Relaxed surfaces of Pd3MnCu4 (Pmm2)

Miller indices refer to the conventional cell with roughly a = 3.8 Å, b = 3.8 Å, c = 7.3 Å. A slab's termination, or an adsorbate's site, needn't be the most stable one. Unless it was free, the lattice is the bulk crystal's, which may come from another functional.

A (001) slab (8 Cu, 2 Mn and 6 Pd atoms, net moment 8.7 μB), relaxed in RPBE with the first 8 atoms held:
16
Lattice="3.934 0 0 0 3.9512 0 0 0 27.0149" pbc="T T F"
Mn 1.967 0 10.788
Cu 0 1.976 10.817
Pd 0 0 12.607
Cu 1.967 1.976 12.642
Cu 1.967 0 14.373
Cu 0 1.976 14.374
Pd 0 0 16.195
Pd 1.967 1.976 16.199
Cu 1.967 0 7.166
Cu 0 1.976 7.198
Pd 0 0 8.957
Pd 1.967 1.976 8.957
Mn 1.967 0 18.034
Cu 0 1.976 18.076
Pd 0 0 19.841
Cu 1.967 1.976 19.773

A (001) slab with H added as an adsorbate (16 Cu, 1 H, 4 Mn and 12 Pd atoms, net moment 17.6 μB), relaxed in RPBE with the first 24 atoms held:
33
Lattice="3.934 3.9512 0 -3.934 3.9512 0 0 0 27.0149" pbc="T T F"
Cu 0 1.976 5.948
Cu -1.967 3.951 5.916
Cu 1.967 3.951 5.916
Cu 0 5.927 5.948
Pd 0 0 7.707
Pd -1.967 1.976 7.707
Pd 1.967 1.976 7.707
Pd 0 3.951 7.707
Mn -1.967 3.951 9.538
Mn 1.967 3.951 9.538
Cu 0 1.976 9.567
Cu 0 5.927 9.567
Pd 0 0 11.357
Cu -1.967 1.976 11.392
Cu 1.967 1.976 11.392
Pd 0 3.951 11.357
Cu 0 1.976 13.124
Cu -1.967 3.951 13.123
Cu 1.967 3.951 13.123
Cu 0 5.927 13.124
Pd 0 0 14.945
Pd -1.967 1.976 14.949
Pd 1.967 1.976 14.949
Pd 0 3.951 14.945
Cu 0.005 1.976 16.766
Mn 1.964 3.95 16.764
Mn -1.97 3.953 16.764
Cu 0.006 5.927 16.854
Cu -1.89 5.927 18.539
Pd -0.01 0.109 18.614
Pd -0.01 3.843 18.614
Cu 1.884 5.927 18.561
H -0.231 1.976 18.948

A (001) slab with H added as an adsorbate (16 Cu, 1 H, 4 Mn and 12 Pd atoms, net moment 17.6 μB), relaxed in RPBE with the first 24 atoms held:
33
Lattice="3.934 3.9512 0 -3.934 3.9512 0 0 0 27.0149" pbc="T T F"
Pd 0 0 5.923
Pd 0 3.951 5.923
Cu -1.967 1.976 5.992
Cu 1.967 1.976 5.992
Cu 0 1.976 7.689
Mn -1.967 3.951 7.731
Mn 1.967 3.951 7.731
Cu 0 5.927 7.689
Pd 0 0 9.57
Pd -1.967 1.976 9.566
Pd 1.967 1.976 9.566
Pd 0 3.951 9.57
Cu 0 1.976 11.391
Cu -1.967 3.951 11.392
Cu 1.967 3.951 11.392
Cu 0 5.927 11.391
Cu -1.967 1.976 13.123
Cu 1.967 1.976 13.123
Pd 0 0 13.158
Pd 0 3.951 13.158
Cu 0 1.976 14.948
Cu 0 5.927 14.948
Mn -1.967 3.951 14.977
Mn 1.967 3.951 14.977
Pd -0.012 3.959 16.84
Pd 3.92 3.951 16.766
Pd -1.962 5.919 16.831
Pd 1.964 5.915 16.772
Cu -0.008 1.963 18.549
Cu -2.022 3.913 18.634
Cu 1.969 3.948 18.585
Cu 0.045 5.989 18.623
H -2.975 3.004 19.61

A (001) slab with H added as an adsorbate (16 Cu, 1 H, 4 Mn and 12 Pd atoms, net moment 17.5 μB), relaxed in RPBE with the first 24 atoms held:
33
Lattice="3.934 3.9512 0 -3.934 3.9512 0 0 0 27.0149" pbc="T T F"
Cu 0 1.976 5.948
Cu -1.967 3.951 5.916
Cu 1.967 3.951 5.916
Cu 0 5.927 5.948
Pd 0 0 7.707
Pd -1.967 1.976 7.707
Pd 1.967 1.976 7.707
Pd 0 3.951 7.707
Mn -1.967 3.951 9.538
Mn 1.967 3.951 9.538
Cu 0 1.976 9.567
Cu 0 5.927 9.567
Pd 0 0 11.357
Cu -1.967 1.976 11.392
Cu 1.967 1.976 11.392
Pd 0 3.951 11.357
Cu 0 1.976 13.124
Cu -1.967 3.951 13.123
Cu 1.967 3.951 13.123
Cu 0 5.927 13.124
Pd 0 0 14.945
Pd -1.967 1.976 14.949
Pd 1.967 1.976 14.949
Pd 0 3.951 14.945
Cu 0 1.976 16.811
Mn -1.967 3.951 16.792
Mn 1.967 3.951 16.764
Cu 0 5.927 16.811
Cu -1.967 2.015 18.544
Cu -1.967 5.887 18.544
Pd 0.063 3.951 18.615
Pd 3.871 3.951 18.615
H 1.967 3.951 18.879
